Relaxed structures from a DFT study of an adlayer of MoCp on Si-terminated tetragonal MoSi2(112)

They can include metastable forms and reference structures, such as a clean host or a free molecule. Learned potentials proposed many of the starting structures, and made any amorphous part.

A slab (C35H35Mo39Si80), relaxed in rev-vdW-DF2 with the first 64 atoms held:
189
Lattice="12.8556 0 0 -0.0108 12.8556 0 0 0 27.5" pbc="T T F"
Si 0.033 0.033 6
Si 6.461 0.033 6
Si 3.244 3.247 6
Si 9.672 3.247 6
Si 0.028 6.461 6
Si 6.456 6.461 6
Si 3.239 9.675 6
Si 9.667 9.675 6
Si 4.03 0.817 6.673
Si 10.458 0.817 6.673
Si 0.814 4.031 6.673
Si 7.242 4.031 6.673
Si 4.025 7.245 6.673
Si 10.453 7.245 6.673
Si 0.808 10.459 6.673
Si 7.236 10.459 6.673
Mo 1.63 1.631 7.321
Mo 8.058 1.631 7.321
Mo 4.841 4.845 7.321
Mo 11.269 4.845 7.321
Mo 1.624 8.059 7.321
Mo 8.052 8.059 7.321
Mo 4.836 11.273 7.321
Mo 11.263 11.273 7.321
Si 5.657 2.445 7.968
Si 12.085 2.445 7.968
Si 2.44 5.659 7.968
Si 8.868 5.659 7.968
Si 5.652 8.873 7.968
Si 12.079 8.873 7.968
Si 2.435 12.087 7.968
Si 8.863 12.087 7.968
Si 0.015 0.015 8.641
Si 6.443 0.015 8.641
Si 3.226 3.229 8.641
Si 9.654 3.229 8.641
Si 0.01 6.443 8.641
Si 6.438 6.443 8.641
Si 3.221 9.657 8.641
Si 9.649 9.657 8.641
Mo 4.042 0.829 9.289
Mo 10.47 0.829 9.289
Mo 0.826 4.043 9.289
Mo 7.253 4.043 9.289
Mo 4.037 7.257 9.289
Mo 10.465 7.257 9.289
Mo 0.82 10.471 9.289
Mo 7.248 10.471 9.289
Si 1.642 1.643 9.937
Si 8.069 1.643 9.937
Si 4.853 4.857 9.937
Si 11.281 4.857 9.937
Si 1.636 8.071 9.937
Si 8.064 8.071 9.937
Si 4.847 11.285 9.937
Si 11.275 11.285 9.937
Si 5.639 2.427 10.609
Si 12.066 2.427 10.609
Si 2.422 5.641 10.609
Si 8.85 5.641 10.609
Si 5.633 8.855 10.609
Si 12.061 8.855 10.609
Si 2.417 12.069 10.609
Si 8.845 12.069 10.609
Mo 0.017 0.02 11.211
Mo 0.01 6.454 11.221
Mo 9.646 9.664 11.243
Mo 6.453 0.016 11.259
Mo 3.23 3.226 11.294
Mo 9.667 3.234 11.259
Mo 6.439 6.445 11.281
Mo 3.222 9.662 11.27
Si 4.056 0.816 11.85
Si 10.458 0.831 11.872
Si 0.827 4.048 11.855
Si 7.269 4.045 11.944
Si 10.444 7.278 11.898
Si 0.813 10.468 11.887
Si 7.248 10.468 11.937
Si 4.043 7.264 11.962
Si 11.248 4.845 12.542
Si 8.067 1.627 12.633
Si 4.854 4.854 12.643
Si 1.615 8.056 12.584
Si 8.037 8.06 12.621
Si 4.839 11.26 12.617
Si 11.253 11.273 12.557
Si 1.623 1.616 12.682
Mo 12.076 2.418 13.131
Mo 12.033 8.871 13.135
Mo 2.389 12.062 13.136
Mo 8.851 12.063 13.144
Mo 5.656 2.412 13.17
Mo 2.402 5.637 13.173
Mo 8.858 5.628 13.188
Mo 5.611 8.854 13.211
Si 0.04 0.021 13.835
Si 12.836 6.469 13.844
Si 3.275 3.271 13.938
Si 3.223 9.656 14.03
Si 9.714 9.768 14.042
Si 6.507 0.044 14.074
Si 9.713 3.265 14.067
Si 6.473 6.484 14.115
Si 3.983 0.748 14.273
Si 10.464 0.741 14.339
Si 0.713 4.009 14.306
Si 10.376 7.185 14.407
Si 0.726 10.357 14.395
Si 7.204 3.877 14.503
Si 7.087 10.401 14.476
Si 3.867 7.136 14.572
Mo 11.328 4.883 15.091
Mo 1.414 7.965 15.149
Mo 11.352 11.375 15.132
Mo 8.229 1.476 15.238
Mo 4.83 4.761 15.229
Mo 8.119 8.116 15.185
Mo 4.676 11.362 15.209
H 5.256 2.089 16.243
H 11.876 2.716 16.399
C -0.001 6.755 16.547
H 2.491 9.843 16.49
H 2.15 12.505 16.49
H 1.734 5.4 16.586
H 11.979 6.079 16.573
H 7.438 11.76 16.574
C 5.003 3.032 16.707
C 9.323 0.065 16.839
H 0.343 0.774 16.846
H 2.758 3.01 16.765
C 1.343 6.381 16.808
H 11.785 8.707 16.822
C 3.221 10.568 16.803
H 0.413 10.94 16.818
C 3.045 11.972 16.785
H 10.082 12.14 16.784
C 3.693 3.543 16.934
H 9.602 4.114 16.911
C 12.698 8.127 16.903
C 7.921 12.684 16.859
C 11.792 3.596 17.038
H 7.89 5.775 17.035
H 5.866 7.594 17.006
C 5.946 4.018 17.131
C 7.989 6.853 17.095
C 6.924 7.812 17.105
H 7.017 3.898 17.154
C 9.219 7.57 17.176
C 8.922 8.961 17.227
C 7.508 9.106 17.2
C 12.436 11.522 17.22
C 7.295 1.007 17.349
C 9.552 1.402 17.254
H 10.2 7.121 17.264
H 9.639 9.773 17.334
H 6.972 10.036 17.293
C 4.518 10.274 17.294
C 4.246 12.558 17.266
H 10.515 1.861 17.386
C 10.582 4.307 17.355
C 2.015 7.505 17.373
C 12.635 0.086 17.479
H 4.388 0.762 17.453
C 3.841 4.838 17.496
C 1.071 8.566 17.457
H 4.912 9.282 17.471
H 6.254 1.109 17.606
C 8.307 1.973 17.594
C 5.221 5.136 17.604
C 5.151 11.513 17.591
H 3.04 7.544 17.734
H 3.057 5.447 17.911
H 1.226 9.522 17.944
C 12.746 3.926 18.049
H 8.195 2.93 18.089
H 0.904 3.53 18.11
H 5.639 6.008 18.089
H 6.104 11.646 18.088
C 11.694 11.011 18.36
C 10.828 5.05 18.537
H 11.466 9.967 18.561
C 12.012 0.4 18.678
C 12.151 4.8 18.963
H 10.112 5.697 19.041
H 11.967 1.389 19.134
C 11.418 12.069 19.214
H 12.632 5.245 19.832
H 10.864 12.005 20.15

A slab (C35H35Mo39Si80), relaxed in rev-vdW-DF2 with the first 64 atoms held:
189
Lattice="12.8556 0 0 -0.0108 12.8556 0 0 0 27.5" pbc="T T F"
Si 0.033 0.033 6
Si 6.461 0.033 6
Si 3.244 3.247 6
Si 9.672 3.247 6
Si 0.028 6.461 6
Si 6.456 6.461 6
Si 3.239 9.675 6
Si 9.667 9.675 6
Si 4.03 0.817 6.673
Si 10.458 0.817 6.673
Si 0.814 4.031 6.673
Si 7.242 4.031 6.673
Si 4.025 7.245 6.673
Si 10.453 7.245 6.673
Si 0.808 10.459 6.673
Si 7.236 10.459 6.673
Mo 1.63 1.631 7.321
Mo 8.058 1.631 7.321
Mo 4.841 4.845 7.321
Mo 11.269 4.845 7.321
Mo 1.624 8.059 7.321
Mo 8.052 8.059 7.321
Mo 4.836 11.273 7.321
Mo 11.263 11.273 7.321
Si 5.657 2.445 7.968
Si 12.085 2.445 7.968
Si 2.44 5.659 7.968
Si 8.868 5.659 7.968
Si 5.652 8.873 7.968
Si 12.079 8.873 7.968
Si 2.435 12.087 7.968
Si 8.863 12.087 7.968
Si 0.015 0.015 8.641
Si 6.443 0.015 8.641
Si 3.226 3.229 8.641
Si 9.654 3.229 8.641
Si 0.01 6.443 8.641
Si 6.438 6.443 8.641
Si 3.221 9.657 8.641
Si 9.649 9.657 8.641
Mo 4.042 0.829 9.289
Mo 10.47 0.829 9.289
Mo 0.826 4.043 9.289
Mo 7.253 4.043 9.289
Mo 4.037 7.257 9.289
Mo 10.465 7.257 9.289
Mo 0.82 10.471 9.289
Mo 7.248 10.471 9.289
Si 1.642 1.643 9.937
Si 8.069 1.643 9.937
Si 4.853 4.857 9.937
Si 11.281 4.857 9.937
Si 1.636 8.071 9.937
Si 8.064 8.071 9.937
Si 4.847 11.285 9.937
Si 11.275 11.285 9.937
Si 5.639 2.427 10.609
Si 12.066 2.427 10.609
Si 2.422 5.641 10.609
Si 8.85 5.641 10.609
Si 5.633 8.855 10.609
Si 12.061 8.855 10.609
Si 2.417 12.069 10.609
Si 8.845 12.069 10.609
Mo 0.016 0.019 11.209
Mo 0.011 6.452 11.231
Mo 9.645 9.664 11.24
Mo 6.456 0.017 11.261
Mo 3.229 3.228 11.295
Mo 9.668 3.234 11.258
Mo 6.439 6.446 11.28
Mo 3.227 9.661 11.266
Si 4.061 0.816 11.842
Si 10.461 0.832 11.877
Si 0.829 4.047 11.862
Si 7.266 4.044 11.943
Si 10.444 7.275 11.897
Si 0.819 10.463 11.872
Si 7.248 10.472 11.942
Si 4.043 7.265 11.964
Si 11.251 4.843 12.54
Si 11.257 11.272 12.537
Si 8.068 1.624 12.634
Si 4.853 4.856 12.645
Si 1.624 8.057 12.589
Si 8.032 8.058 12.62
Si 4.84 11.262 12.626
Si 1.625 1.618 12.684
Mo 12.079 2.414 13.136
Mo 12.035 8.865 13.13
Mo 2.39 12.062 13.119
Mo 5.655 2.413 13.173
Mo 2.398 5.635 13.184
Mo 8.855 5.629 13.186
Mo 5.612 8.857 13.218
Mo 8.859 12.062 13.15
Si 0.052 0.011 13.838
Si 3.272 3.269 13.944
Si 12.844 6.477 13.874
Si 9.703 3.27 14.042
Si 9.723 9.745 14.003
Si 6.505 0.06 14.088
Si 6.477 6.488 14.137
Si 3.233 9.67 14.063
Si 3.958 0.764 14.258
Si 0.701 4.005 14.325
Si 10.482 0.73 14.356
Si 10.378 7.172 14.403
Si 0.745 10.36 14.355
Si 7.205 3.881 14.505
Si 7.08 10.418 14.487
Si 3.882 7.135 14.564
Mo 11.299 4.855 15.095
Mo 11.376 11.324 15.113
Mo 8.247 1.488 15.241
Mo 4.84 4.755 15.227
Mo 1.453 8.011 15.158
Mo 8.124 8.136 15.181
Mo 4.652 11.407 15.224
H 5.265 2.071 16.353
H 1.907 11.015 16.353
H 9.423 11.747 16.443
H 11.499 2.835 16.451
H 11.988 6.314 16.517
H 1.671 5.457 16.631
C 0.032 6.925 16.648
H 0.645 0.657 16.712
C 5.024 3.049 16.75
H 12.836 10.897 16.698
C 2.901 11.248 16.709
H 2.861 0.624 16.772
H 2.781 3.038 16.809
C 1.353 6.465 16.85
C 9.01 12.704 16.764
H 6.865 12.193 16.862
C 3.408 12.557 16.905
C 7.653 0.065 17.023
C 3.718 3.571 16.958
C 12.831 8.302 16.984
H 11.94 8.919 16.969
C 9.733 1.047 17.053
H 10.815 1.139 17.085
C 11.632 3.72 17.078
C 5.975 4.053 17.133
H 9.572 4.652 17.12
C 9.129 8.968 17.122
H 3.809 9.236 17.107
C 7.756 9.33 17.135
H 9.959 9.666 17.136
C 3.896 10.314 17.129
H 7.049 3.918 17.196
H 7.64 5.975 17.217
C 7.891 7.027 17.185
H 10.125 6.973 17.239
C 9.215 7.551 17.164
H 5.891 8.079 17.156
C 6.976 8.132 17.164
H 7.402 10.347 17.182
C 12.227 11.695 17.192
C 0.038 0.12 17.442
C 2.122 7.555 17.355
C 1.265 8.689 17.443
C 4.71 12.436 17.445
C 7.506 1.392 17.505
C 8.787 2.002 17.509
C 10.588 4.605 17.519
C 3.864 4.888 17.46
C 5.244 5.197 17.549
C 5.009 11.055 17.595
H 3.152 7.508 17.693
H 5.329 0.408 17.777
H 6.614 1.837 17.919
H 9.034 2.978 17.907
H 0.817 3.35 17.917
H 3.076 5.504 17.852
H 1.511 9.648 17.883
C 12.726 3.883 17.984
H 5.65 6.107 17.972
H 5.875 10.644 18.097
C 11.545 11.355 18.433
C 12.544 0.546 18.708
C 11.058 5.27 18.673
H 11.035 10.42 18.657
C 12.364 4.81 18.962
H 12.81 1.498 19.163
H 10.511 6.016 19.248
C 11.71 12.399 19.319
H 0.137 5.161 19.779
H 11.293 12.452 20.324

A slab (C35H35Mo39Si80), relaxed in rev-vdW-DF2 with the first 64 atoms held:
189
Lattice="12.8556 0 0 -0.0108 12.8556 0 0 0 27.5" pbc="T T F"
Si 0.033 0.033 6
Si 6.461 0.033 6
Si 3.244 3.247 6
Si 9.672 3.247 6
Si 0.028 6.461 6
Si 6.456 6.461 6
Si 3.239 9.675 6
Si 9.667 9.675 6
Si 4.03 0.817 6.673
Si 10.458 0.817 6.673
Si 0.814 4.031 6.673
Si 7.242 4.031 6.673
Si 4.025 7.245 6.673
Si 10.453 7.245 6.673
Si 0.808 10.459 6.673
Si 7.236 10.459 6.673
Mo 1.63 1.631 7.321
Mo 8.058 1.631 7.321
Mo 4.841 4.845 7.321
Mo 11.269 4.845 7.321
Mo 1.624 8.059 7.321
Mo 8.052 8.059 7.321
Mo 4.836 11.273 7.321
Mo 11.263 11.273 7.321
Si 5.657 2.445 7.968
Si 12.085 2.445 7.968
Si 2.44 5.659 7.968
Si 8.868 5.659 7.968
Si 5.652 8.873 7.968
Si 12.079 8.873 7.968
Si 2.435 12.087 7.968
Si 8.863 12.087 7.968
Si 0.015 0.015 8.641
Si 6.443 0.015 8.641
Si 3.226 3.229 8.641
Si 9.654 3.229 8.641
Si 0.01 6.443 8.641
Si 6.438 6.443 8.641
Si 3.221 9.657 8.641
Si 9.649 9.657 8.641
Mo 4.042 0.829 9.289
Mo 10.47 0.829 9.289
Mo 0.826 4.043 9.289
Mo 7.253 4.043 9.289
Mo 4.037 7.257 9.289
Mo 10.465 7.257 9.289
Mo 0.82 10.471 9.289
Mo 7.248 10.471 9.289
Si 1.642 1.643 9.937
Si 8.069 1.643 9.937
Si 4.853 4.857 9.937
Si 11.281 4.857 9.937
Si 1.636 8.071 9.937
Si 8.064 8.071 9.937
Si 4.847 11.285 9.937
Si 11.275 11.285 9.937
Si 5.639 2.427 10.609
Si 12.066 2.427 10.609
Si 2.422 5.641 10.609
Si 8.85 5.641 10.609
Si 5.633 8.855 10.609
Si 12.061 8.855 10.609
Si 2.417 12.069 10.609
Si 8.845 12.069 10.609
Mo 0.027 0.014 11.24
Mo 6.448 0.022 11.203
Mo 6.434 6.453 11.226
Mo 3.233 9.668 11.25
Mo 3.229 3.231 11.273
Mo 9.65 3.225 11.291
Mo 0.012 6.447 11.276
Mo 9.653 9.662 11.266
Si 4.035 0.82 11.904
Si 10.475 0.819 11.86
Si 0.83 4.047 11.94
Si 7.243 4.045 11.86
Si 4.019 7.282 11.913
Si 10.473 7.264 11.947
Si 0.848 10.46 11.916
Si 7.236 10.468 11.884
Si 1.628 1.625 12.623
Si 4.807 4.848 12.553
Si 11.272 4.856 12.63
Si 1.629 8.065 12.628
Si 8.051 8.052 12.573
Si 11.277 11.249 12.561
Si 4.84 11.278 12.64
Si 8.043 1.615 12.68
Mo 5.628 2.419 13.144
Mo 8.841 12.053 13.135
Mo 12.056 2.408 13.158
Mo 2.417 5.633 13.192
Mo 8.823 5.632 13.16
Mo 5.622 8.865 13.162
Mo 12.059 8.854 13.186
Mo 2.436 12.06 13.169
Si 6.485 0.047 13.774
Si 0.038 0.011 13.921
Si 9.688 3.279 13.927
Si 6.404 6.463 13.858
Si 9.692 9.652 14.046
Si 3.215 3.254 14.075
Si 0.048 6.486 14.108
Si 3.366 9.789 14.19
Si 10.421 0.707 14.314
Si 7.126 3.994 14.315
Si 3.948 0.774 14.436
Si 3.941 7.185 14.428
Si 7.225 10.324 14.386
Si 0.732 10.387 14.423
Si 0.716 3.893 14.495
Si 10.329 7.135 14.522
Mo 4.852 4.855 15.092
Mo 7.932 7.921 15.132
Mo 11.263 11.29 15.116
Mo 1.563 1.473 15.228
Mo 11.221 4.797 15.211
Mo 1.672 8.129 15.195
Mo 5.129 11.482 15.269
H 7.525 0.378 16.19
H 11.422 2.123 16.193
H 4.588 2.681 16.285
H 9.165 11.644 16.299
H 2.495 11.765 16.383
H 8.294 5.279 16.472
H 5.69 6.011 16.549
C 6.58 6.665 16.538
C 6.719 12.615 16.607
C 11.28 3.083 16.666
C 7.924 6.26 16.724
C 1.978 12.645 16.747
H 9.055 3.171 16.838
H 5.552 8.595 16.839
H 7.693 10.64 16.793
H 12.682 12.01 16.762
C 6.468 8.029 16.926
H 10.42 9.316 16.885
C 6.799 11.228 16.901
C 0.572 12.806 16.861
C 4.811 3.5 16.965
C 10.022 3.65 16.987
C 9.97 11.515 17.02
C 5.473 0.213 17.054
H 5.215 1.258 17.06
H 0.509 3.816 17.086
C 12.302 4 17.081
H 2.801 4.471 17.114
H 1.26 5.875 17.12
C 1.438 6.943 17.146
H 12.221 7.833 17.075
C 0.441 7.972 17.13
C 2.717 7.571 17.197
C 2.515 8.981 17.2
C 1.114 9.228 17.18
H 3.294 9.737 17.227
C 2.586 0.986 17.254
H 3.67 7.061 17.273
C 8.645 7.365 17.269
H 0.636 10.194 17.271
C 10.622 10.281 17.348
C 3.84 4.435 17.435
C 7.741 8.445 17.423
C 0.327 1.204 17.456
H 3.615 1.195 17.452
C 10.267 4.892 17.611
C 11.657 5.136 17.626
H 9.684 7.387 17.576
C 5.597 10.84 17.566
C 1.558 1.861 17.661
H 6.898 3.067 17.659
C 4.769 11.973 17.652
H 12.222 1.521 17.821
C 5.977 3.637 17.78
H 7.999 9.363 17.936
H 9.977 0.649 18.045
C 10.307 12.469 18.025
H 9.532 5.498 18.112
H 12.137 5.984 18.1
H 5.402 9.905 18.073
H 1.729 2.8 18.179
H 3.828 12.01 18.184
C 4.413 5.103 18.551
C 11.337 10.505 18.552
C 5.716 4.605 18.76
C 11.13 11.839 18.967
H 11.936 9.765 19.08
H 3.926 5.866 19.155
H 6.414 4.952 19.519
H 11.571 12.304 19.847

A slab (C40H40Mo40Si80), relaxed in rev-vdW-DF2 with the first 64 atoms held:
200
Lattice="12.8556 0 0 -0.0108 12.8556 0 0 0 27.5" pbc="T T F"
Si 0.033 0.033 6
Si 6.461 0.033 6
Si 3.244 3.247 6
Si 9.672 3.247 6
Si 0.028 6.461 6
Si 6.456 6.461 6
Si 3.239 9.675 6
Si 9.667 9.675 6
Si 4.03 0.817 6.673
Si 10.458 0.817 6.673
Si 0.814 4.031 6.673
Si 7.242 4.031 6.673
Si 4.025 7.245 6.673
Si 10.453 7.245 6.673
Si 0.808 10.459 6.673
Si 7.236 10.459 6.673
Mo 1.63 1.631 7.321
Mo 8.058 1.631 7.321
Mo 4.841 4.845 7.321
Mo 11.269 4.845 7.321
Mo 1.624 8.059 7.321
Mo 8.052 8.059 7.321
Mo 4.836 11.273 7.321
Mo 11.263 11.273 7.321
Si 5.657 2.445 7.968
Si 12.085 2.445 7.968
Si 2.44 5.659 7.968
Si 8.868 5.659 7.968
Si 5.652 8.873 7.968
Si 12.079 8.873 7.968
Si 2.435 12.087 7.968
Si 8.863 12.087 7.968
Si 0.015 0.015 8.641
Si 6.443 0.015 8.641
Si 3.226 3.229 8.641
Si 9.654 3.229 8.641
Si 0.01 6.443 8.641
Si 6.438 6.443 8.641
Si 3.221 9.657 8.641
Si 9.649 9.657 8.641
Mo 4.042 0.829 9.289
Mo 10.47 0.829 9.289
Mo 0.826 4.043 9.289
Mo 7.253 4.043 9.289
Mo 4.037 7.257 9.289
Mo 10.465 7.257 9.289
Mo 0.82 10.471 9.289
Mo 7.248 10.471 9.289
Si 1.642 1.643 9.937
Si 8.069 1.643 9.937
Si 4.853 4.857 9.937
Si 11.281 4.857 9.937
Si 1.636 8.071 9.937
Si 8.064 8.071 9.937
Si 4.847 11.285 9.937
Si 11.275 11.285 9.937
Si 5.639 2.427 10.609
Si 12.066 2.427 10.609
Si 2.422 5.641 10.609
Si 8.85 5.641 10.609
Si 5.633 8.855 10.609
Si 12.061 8.855 10.609
Si 2.417 12.069 10.609
Si 8.845 12.069 10.609
Mo 6.444 0.023 11.222
Mo 3.229 9.665 11.238
Mo 9.653 9.661 11.233
Mo 0.029 0.011 11.258
Mo 3.234 3.236 11.266
Mo 9.646 3.228 11.333
Mo 0.007 6.439 11.255
Mo 6.451 6.455 11.265
Si 10.466 0.825 11.844
Si 4.045 0.832 11.898
Si 0.832 4.042 11.922
Si 10.465 7.245 11.896
Si 4.044 7.272 11.899
Si 0.839 10.467 11.902
Si 7.244 10.476 11.897
Si 7.249 4.06 11.979
Si 1.653 1.616 12.604
Si 8.001 1.601 12.641
Si 4.819 4.864 12.594
Si 8.035 8.046 12.566
Si 1.637 8.082 12.577
Si 11.271 11.233 12.565
Si 4.831 11.267 12.562
Si 11.284 4.845 12.653
Mo 2.398 5.66 13.148
Mo 12.058 8.836 13.145
Mo 8.832 12.068 13.134
Mo 5.615 2.441 13.17
Mo 12.082 2.377 13.19
Mo 5.629 8.892 13.158
Mo 2.442 12.052 13.153
Mo 8.848 5.626 13.255
Si 6.423 0.035 13.841
Si 9.817 3.19 13.929
Si 0.101 6.526 13.945
Si 9.618 9.665 13.876
Si 3.24 3.264 14.005
Si 6.445 6.522 14.03
Si 3.294 9.753 14.044
Si 0.12 12.827 13.967
Si 10.617 0.53 14.278
Si 3.973 0.779 14.419
Si 10.371 7.223 14.414
Si 3.912 7.263 14.394
Si 0.705 10.349 14.428
Si 0.772 3.896 14.471
Si 7.157 10.452 14.459
Si 7 4.114 14.594
Mo 8.049 8.127 15.108
Mo 1.655 1.512 15.204
Mo 4.653 4.964 15.17
Mo 1.682 8.132 15.159
Mo 11.136 11.082 15.167
Mo 4.904 11.374 15.197
H 8.207 0.986 15.332
Mo 11.376 4.987 15.297
Mo 8.897 3.78 16.073
C 8.328 1.617 16.209
H 5.899 8.183 16.341
H 0.047 12.177 16.34
H 6.263 2.299 16.544
H 2.3 3.811 16.481
H 9.087 9.025 16.631
C 9.86 9.812 16.632
H 4.759 0.005 16.691
C 0.698 0.102 16.701
H 10.489 1.375 16.663
H 2.648 11.927 16.72
C 3.184 4.335 16.805
H 0.221 7.195 16.78
H 11.785 8.657 16.807
H 8.603 11.639 16.845
C 9.532 1.795 16.948
C 7.29 2.314 16.877
H 7.565 6.093 16.869
C 12.386 6.359 16.902
H 4.111 9.371 16.878
C 11.235 9.572 16.934
H 1.538 10.085 16.851
C 9.58 11.178 16.928
C 2.077 12.83 16.906
H 12.159 1.808 17.015
H 4.609 2.648 17.048
C 3.328 5.728 16.98
H 2.535 6.474 16.96
C 10.97 6.456 17.013
H 10.356 7.342 17.029
C 6.767 8.203 17.005
C 0.298 1.401 17.099
C 4.435 3.713 17.078
C 12.777 5.034 17.215
H 7.322 0.044 17.338
H 0.945 4.707 17.301
C 4.682 5.979 17.324
C 7.635 7.095 17.302
C 1.894 9.141 17.275
C 5.359 4.744 17.396
C 10.467 5.158 17.362
C 5.219 12.076 17.363
C 2.557 1.192 17.469
C 11.616 4.29 17.516
C 3.318 8.958 17.502
C 11.774 10.761 17.472
C 10.765 11.756 17.456
C 1.448 2.063 17.601
H 6.401 4.643 17.646
H 5.113 6.937 17.55
H 9.464 5.055 17.823
H 3.552 1.353 17.866
H 11.611 3.28 17.893
H 12.769 10.863 17.889
C 6.507 12.476 17.917
H 10.866 12.751 17.871
C 7.84 2.906 18.041
C 6.971 9.192 18.006
H 6.479 10.155 18.032
C 9.222 2.57 18.095
H 1.468 3.021 18.103
C 8.327 7.437 18.499
C 1.242 8.598 18.458
H 3.422 11.269 18.527
C 4.45 11.614 18.525
C 3.494 8.328 18.728
H 0.175 8.609 18.667
H 7.309 3.459 18.812
H 9.899 2.886 18.882
C 7.909 8.71 18.927
H 9.06 6.82 19.017
H 4.45 8.103 19.198
C 2.214 8.089 19.303
C 6.538 12.196 19.263
C 5.258 11.658 19.638
H 8.289 9.253 19.791
H 7.397 12.323 19.922
H 2.033 7.607 20.263
H 4.973 11.327 20.636

A slab (C40H40Mo40Si80), relaxed in rev-vdW-DF2 with the first 64 atoms held:
200
Lattice="12.8556 0 0 -0.0108 12.8556 0 0 0 27.5" pbc="T T F"
Si 0.033 0.033 6
Si 6.461 0.033 6
Si 3.244 3.247 6
Si 9.672 3.247 6
Si 0.028 6.461 6
Si 6.456 6.461 6
Si 3.239 9.675 6
Si 9.667 9.675 6
Si 4.03 0.817 6.673
Si 10.458 0.817 6.673
Si 0.814 4.031 6.673
Si 7.242 4.031 6.673
Si 4.025 7.245 6.673
Si 10.453 7.245 6.673
Si 0.808 10.459 6.673
Si 7.236 10.459 6.673
Mo 1.63 1.631 7.321
Mo 8.058 1.631 7.321
Mo 4.841 4.845 7.321
Mo 11.269 4.845 7.321
Mo 1.624 8.059 7.321
Mo 8.052 8.059 7.321
Mo 4.836 11.273 7.321
Mo 11.263 11.273 7.321
Si 5.657 2.445 7.968
Si 12.085 2.445 7.968
Si 2.44 5.659 7.968
Si 8.868 5.659 7.968
Si 5.652 8.873 7.968
Si 12.079 8.873 7.968
Si 2.435 12.087 7.968
Si 8.863 12.087 7.968
Si 0.015 0.015 8.641
Si 6.443 0.015 8.641
Si 3.226 3.229 8.641
Si 9.654 3.229 8.641
Si 0.01 6.443 8.641
Si 6.438 6.443 8.641
Si 3.221 9.657 8.641
Si 9.649 9.657 8.641
Mo 4.042 0.829 9.289
Mo 10.47 0.829 9.289
Mo 0.826 4.043 9.289
Mo 7.253 4.043 9.289
Mo 4.037 7.257 9.289
Mo 10.465 7.257 9.289
Mo 0.82 10.471 9.289
Mo 7.248 10.471 9.289
Si 1.642 1.643 9.937
Si 8.069 1.643 9.937
Si 4.853 4.857 9.937
Si 11.281 4.857 9.937
Si 1.636 8.071 9.937
Si 8.064 8.071 9.937
Si 4.847 11.285 9.937
Si 11.275 11.285 9.937
Si 5.639 2.427 10.609
Si 12.066 2.427 10.609
Si 2.422 5.641 10.609
Si 8.85 5.641 10.609
Si 5.633 8.855 10.609
Si 12.061 8.855 10.609
Si 2.417 12.069 10.609
Si 8.845 12.069 10.609
Mo 0.025 0.015 11.232
Mo 6.454 0.021 11.209
Mo 0.007 6.444 11.244
Mo 3.231 3.236 11.26
Mo 9.644 3.231 11.333
Mo 6.447 6.448 11.263
Mo 3.236 9.665 11.253
Mo 9.656 9.66 11.272
Si 10.468 0.82 11.84
Si 4.044 0.815 11.888
Si 0.826 4.047 11.891
Si 7.255 4.057 11.941
Si 4.04 7.273 11.919
Si 10.463 7.262 11.917
Si 0.842 10.467 11.909
Si 7.249 10.461 11.904
Si 1.645 1.611 12.57
Si 4.809 4.858 12.572
Si 11.278 4.855 12.621
Si 8.052 8.045 12.626
Si 1.643 8.077 12.586
Si 11.285 11.236 12.568
Si 4.841 11.266 12.6
Si 8.018 1.605 12.656
Mo 5.614 2.43 13.143
Mo 12.07 2.406 13.159
Mo 2.397 5.646 13.161
Mo 12.071 8.842 13.165
Mo 5.63 8.852 13.18
Mo 2.424 12.06 13.153
Mo 8.843 12.068 13.151
Mo 8.86 5.618 13.255
Si 6.455 0.058 13.783
Si 0.095 6.537 13.907
Si 0.063 12.835 13.887
Si 3.238 3.241 13.976
Si 9.834 3.255 13.968
Si 6.393 6.468 13.977
Si 9.687 9.691 14.058
Si 3.309 9.754 14.057
Si 10.507 0.648 14.274
Si 3.908 0.788 14.412
Si 0.801 3.904 14.414
Si 7.2 10.349 14.438
Si 0.747 10.377 14.448
Si 7.007 4.017 14.484
Si 3.923 7.183 14.469
Si 10.366 7.231 14.463
Mo 1.528 1.527 15.149
Mo 11.261 11.296 15.133
Mo 4.718 4.821 15.157
Mo 7.993 7.98 15.212
Mo 1.632 8.09 15.166
Mo 4.991 11.452 15.177
Mo 11.457 5.066 15.317
H 8.681 1.199 15.96
Mo 8.884 4.164 15.992
H 6.922 0.656 16.179
C 0.257 6.501 16.299
H 11.923 12.792 16.428
C 0.034 0.477 16.549
H 12.06 2.546 16.526
H 3.676 2.934 16.545
H 9.181 10.5 16.527
H 1.213 7.088 16.644
H 3.201 9.792 16.596
C 6.206 12.804 16.574
C 8.611 2.027 16.662
H 6.419 2.558 16.694
H 1.415 4.652 16.707
C 0.444 5.134 16.741
H 6.215 5.852 16.673
H 11.398 7.877 16.682
H 4.394 1.17 16.783
C 0.011 1.882 16.799
H 3.297 5.59 16.836
C 6.882 6.699 16.812
C 11.801 6.876 16.774
H 5.506 8.442 16.823
H 1.634 11.816 16.836
C 4.851 0.195 16.851
H 7.513 11.102 16.931
C 1.3 12.841 16.935
C 7.426 2.728 17.047
C 6.498 8.049 17.004
C 6.508 11.48 16.953
C 8.278 6.612 17.052
C 2.533 9.075 17.069
C 9.936 11.037 17.095
H 8.9 5.732 17.244
H 11.557 9.488 17.215
C 4.162 3.551 17.305
H 0.649 10.241 17.296
C 1.252 2.237 17.398
C 9.691 2.529 17.442
C 4 4.974 17.424
C 8.757 7.899 17.44
C 4.288 11.854 17.41
C 2.04 1.07 17.481
H 10.68 2.098 17.483
C 12.179 4.739 17.532
C 7.644 8.765 17.45
C 11.179 10.463 17.498
C 5.322 10.887 17.481
C 11.263 5.822 17.56
H 3.946 7.461 17.645
C 1.225 9.368 17.555
H 1.554 3.188 17.821
C 2.974 7.915 17.777
H 9.742 8.159 17.81
H 3.298 11.707 17.818
H 7.678 9.75 17.883
C 9.715 12.179 17.925
H 8.843 12.825 17.891
H 2.989 1.029 17.992
C 7.788 3.683 18.025
H 5.217 9.925 17.964
H 12.098 3.835 18.123
H 10.418 5.913 18.227
C 9.186 3.561 18.273
C 4.703 3.081 18.522
H 7.108 4.393 18.489
C 0.92 8.452 18.596
C 11.692 11.257 18.562
C 4.463 5.34 18.726
C 1.992 7.56 18.732
H 4.966 2.051 18.759
C 10.784 12.298 18.822
H 9.75 4.117 19.017
H 4.505 6.34 19.146
H 12.631 11.093 19.086
H -0.006 8.43 19.171
C 4.869 4.179 19.39
H 2.039 6.704 19.403
H 10.921 0.225 19.569
H 5.292 4.138 20.393
